Relaxed structures: amorphous Si74Al19B7 oxide

A learned potential made each cell by melting and quenching, and DFT then relaxed it at 0 K.

A cell of the glass, with its volume free (Al7B3O67Si26), relaxed in r2SCAN+rVV10:
103
Lattice="11.3261 0 0 0 11.3261 0 0 0 11.3261" pbc="T T T"
O 10.026 1.699 0.094
O 8.199 3.512 0.083
O 3.802 1.519 0.218
Si 9.882 6.48 0.233
Si 0.746 10.483 0.211
O 10.319 4.955 0.367
O 1.426 0.547 0.514
O 4.002 5.1 0.47
O 5.725 8.984 0.734
Si 2.401 4.897 0.782
O 11.067 7.473 0.81
O 6.222 2.173 1.125
O 1.871 3.445 1.18
O 8.592 6.715 1.252
O 8.907 10.884 1.28
Si 4.889 1.451 1.448
Al 2.171 1.805 1.403
Al 7.651 2.943 1.761
O 0.357 9.885 1.769
O 2.039 5.827 2.044
O 4.963 11.3 2.052
Si 11.209 8.308 2.163
O 3.908 7.561 2.303
Al 5.426 8.33 2.272
O 3.808 2.167 2.517
O 8.607 1.794 2.609
Si 8.778 0.216 2.754
Si 8.523 7.202 2.794
O 1.323 1.317 2.928
O 7.273 4.176 2.89
Si 2.544 7.063 2.969
O 7.094 8.036 3.015
O 9.81 8.217 2.996
O 2.707 10.291 3.028
O 1.157 7.948 3.062
Al 1.066 10.874 3.276
Si 4.191 10.706 3.379
O 10.206 11.146 3.509
O 7.636 10.846 3.636
O 5.206 9.463 3.739
B 1.184 2.22 4.004
O 8.563 6.097 3.976
Si 3.816 2.076 4.19
Al 6.947 9.419 4.242
O 11.302 2.706 4.263
Si 7.872 4.639 4.3
O 4.191 0.535 4.532
O 2.85 6.867 4.548
O 2.345 2.567 4.662
O 4.986 3.014 4.687
O 8.945 3.606 4.929
O 0.756 10.968 5.005
Si 10.481 11.083 5.155
O 6.689 4.775 5.449
Si 10.176 2.7 5.452
O 9.819 1.126 5.73
O 0.969 5.553 5.75
O 7.402 8.878 5.781
Si 1.952 6.804 5.895
O 9.873 9.776 5.858
Si 5.587 3.732 6.006
O 1.174 8.143 6.386
Si 8.664 9.133 6.742
O 10.804 3.29 6.778
O 4.293 4.336 6.766
O 6.225 2.607 6.984
Al 0.254 4.761 7.095
O 2.995 6.551 7.149
O 9.08 7.777 7.516
B 1.125 8.607 7.687
Si 3.359 5.139 7.795
O 8.372 10.249 7.865
O 1.842 4.409 8.113
O 10.726 5.809 8.115
O 2.164 9.38 8.138
O 6.331 0.383 8.491
Si 6.144 1.978 8.467
O 0.102 8.316 8.549
Si 10.197 7.229 8.563
O 4.678 2.236 9.119
Si 7.404 10.629 9.071
O 4.112 5.239 9.187
O 3.156 0.065 9.429
O 7.257 2.729 9.385
Si 2.806 9.804 9.549
O 11.133 3.467 9.643
O 6.688 9.296 9.638
Si 1.33 3.88 9.656
O 2.234 2.553 9.837
Si 3.464 1.55 9.91
O 4.136 8.98 9.86
O 9.566 7.056 10.07
O 8.243 0.096 10.184
B 7.178 3.559 10.463
Si 4.961 5.47 10.539
O 5.6 6.941 10.487
Si 5.548 8.566 10.532
O 6.196 4.458 10.618
O 1.702 5.126 10.638
O 10.683 10.569 10.739
O 1.786 9.52 10.787
Al 10.019 3.382 10.991
Si 9.459 0.22 11.224

A cell of the glass, with its volume free (Al7B3O67Si26), relaxed in r2SCAN+rVV10:
103
Lattice="11.3847 0 0 0 11.3847 0 0 0 11.3847" pbc="T T T"
O 9.066 8.271 0.012
O 9.048 11.315 0.14
O 2.678 9.917 0.159
O 2.765 1.224 0.28
O 5.397 10.511 0.29
O 6.385 7.021 0.681
Si 4.788 7.355 0.826
Si 4.047 10.047 1.002
O 10.503 5.746 1.19
Si 6.69 2.307 1.308
O 6.508 3.895 1.267
Al 7.11 5.47 1.372
B 2.555 0.754 1.489
O 4.2 6.029 1.502
Si 8.92 0.511 1.642
O 8.284 1.994 1.597
O 1.677 5.25 1.701
O 4.415 8.649 1.742
O 3.653 11.227 2.125
O 10.37 0.452 2.312
O 1.516 0.863 2.332
Si 0.186 5.391 2.346
O 5.821 1.584 2.435
Si 3.078 5.418 2.505
O 7.914 10.958 2.523
O 7.643 6.132 2.828
O 3.616 4 3.04
O 11.212 3.99 3.038
Si 0.241 0.638 3.3
Al 4.811 0.602 3.373
O 0.24 6.587 3.436
O 2.817 6.501 3.702
B 10.668 3.104 3.901
Si 7.567 11.159 4.095
O 11.353 1.946 4.202
O 3.795 1.613 4.295
Si 7.64 6.623 4.345
O 0.363 10.744 4.284
O 5.897 10.752 4.281
Si 3.866 3.208 4.453
O 9.445 3.332 4.453
Si 1.436 6.907 4.488
O 7.735 1.307 4.559
O 6.988 8.13 4.711
O 9.135 7.01 4.845
O 1.373 8.453 4.936
O 5.297 3.662 5.031
O 8.487 10.239 4.997
O 6.735 5.549 5.151
Si 8.476 2.456 5.426
B 6.459 4.245 5.399
Al 5.776 9.24 5.42
O 2.687 3.685 5.455
Al 8.827 8.61 5.453
Si 0.649 9.762 5.539
O 4.328 8.324 5.694
O 1.341 5.954 5.801
O 7.398 3.467 6.041
O 10.62 9.223 6.274
Si 2.484 4.964 6.411
O 3.884 5.776 6.483
O 9.318 1.772 6.605
O 1.552 10.534 6.645
Si 4.419 7.245 6.887
O 6.309 9.602 7.071
O 8.474 8.327 7.23
O 5.971 7.066 7.39
O 11.103 0.405 7.882
O 2.035 4.451 7.86
Si 6.904 8.321 7.858
Al 9.982 8.936 7.911
Si 10.067 1.636 8.004
Si 1.274 11.313 8.064
O 3.53 7.704 8.19
O 10.735 3.034 8.448
O 2.124 1.139 8.598
O 9.022 1.251 9.177
O 10.676 7.995 9.164
O 1.349 10.151 9.195
Si 2.571 4.203 9.376
O 7.137 8.1 9.427
O 9.515 10.047 9.382
O 4.564 0.435 9.6
O 3.671 3.111 9.66
Si 3.225 7.186 9.68
Si 11.051 3.856 9.789
O 10.509 5.428 9.819
O 7.078 10.983 9.761
Al 3.225 1.469 9.921
O 3.169 5.612 9.876
Si 8.618 11.32 9.981
O 1.213 3.78 10.184
O 1.856 7.816 10.244
Si 5.807 0.244 10.539
Si 10.203 8.84 10.456
Si 1.517 9.349 10.567
O 4.381 7.709 10.7
Al 7.677 7.401 10.878
O 10.09 3.505 11.117
O 6.333 1.6 11.262
Si 9.797 5.129 11.27
O 8.248 5.675 11.308
O 0.07 9.409 11.312

A cell of the glass, with its volume free (Al7B3O65Si25), relaxed in r2SCAN+rVV10:
100
Lattice="11.7461 0 0 0 11.7461 0 0 0 11.7461" pbc="T T T"
Si 5.956 5.617 0.08
O 10.668 5.382 0.196
Si 10.333 3.863 0.446
Al 5.988 8.407 0.427
O 8.725 3.634 0.562
O 9.42 10.256 0.573
O 7.459 0.229 0.658
Si 3.148 9.065 0.655
Si 5.983 0.867 0.788
O 0.167 10.516 0.756
O 6.422 2.487 0.968
O 10.303 0.877 1.422
Si 2.126 6.207 1.448
O 2.587 7.754 1.428
Si 10.533 11.034 1.446
O 6.094 5.112 1.591
O 3.271 10.281 1.7
O 11.035 3.333 1.812
O 3.168 5.153 2.041
O 5.215 0.328 2.072
O 5.675 8.305 2.15
O 0.804 6.073 2.366
Al 6.193 3.645 2.456
Si 10.809 1.932 2.584
Si 4.125 11.117 2.832
O 10.444 10.573 2.976
O 4.666 3.23 3.087
O 0.366 1.244 3.203
O 11.718 8.304 3.285
Si 3.439 4.204 3.374
Al 1.981 1.595 3.504
O 3.097 0.336 3.596
O 7.436 3.481 3.608
O 9.707 2.168 3.734
O 2.167 3.261 3.666
Si 5.466 8.564 3.716
Si 0.492 6.842 3.765
Si 10.527 9.218 3.819
O 4.934 10.125 3.828
O 9.074 8.552 3.851
Si 8.646 3.093 4.534
O 4.325 7.698 4.495
O 6.84 8.233 4.546
O 3.7 5.173 4.647
O 11.05 6.165 4.607
B 8.145 7.874 4.616
O 1.805 6.989 4.684
Si 3.321 6.646 5.195
O 9.338 4.348 5.275
O 10.98 9.698 5.328
O 8.6 6.873 5.451
Si 9.847 5.831 5.638
O 8.185 2.102 5.79
O 10.619 0.704 6.136
O 8.69 11.072 6.073
Si 10.316 10.836 6.187
Si 8.99 0.929 6.467
O 3.328 6.619 6.812
O 10.409 5.836 7.167
O 10.672 10.46 7.785
O 11.13 7.962 7.865
O 8.918 0.899 8.113
B 11.026 6.588 8.136
B 3.305 6.815 8.175
O 1.501 9.595 8.399
Si 11.712 9.31 8.477
O 6.016 0.489 8.753
O 3.601 7.972 8.766
O 2.941 5.737 9.014
O 1.159 2.77 9.126
Al 10.036 11.477 9.181
Al 7.571 0.878 9.279
O 3.654 1.622 9.256
O 11.509 6.127 9.302
Al 2.957 9.414 9.401
O 3.908 10.797 9.466
Si 4.676 0.411 9.639
O 11.247 0.707 9.769
Si 2.509 2.43 10.015
O 11.217 9.782 10
O 8.521 11.254 10.086
Si 0.226 2.012 10.277
O 7.72 2.171 10.344
Si 3.135 5.324 10.557
O 3.167 3.732 10.682
O 6.551 4.415 10.881
O 10.903 2.982 10.955
Al 11.726 6.303 11.001
O 2.024 9.413 11.116
O 5.099 0.695 11.212
O 1.595 1.644 11.168
O 4.392 5.882 11.352
Si 0.351 9.392 11.37
Si 7.414 3.207 11.484
O 1.786 5.836 11.537
O 4.408 8.797 11.495
O 6.97 9.618 11.465
O 6.713 6.976 11.574
Si 8.059 10.707 11.603
O 11.725 7.894 11.668
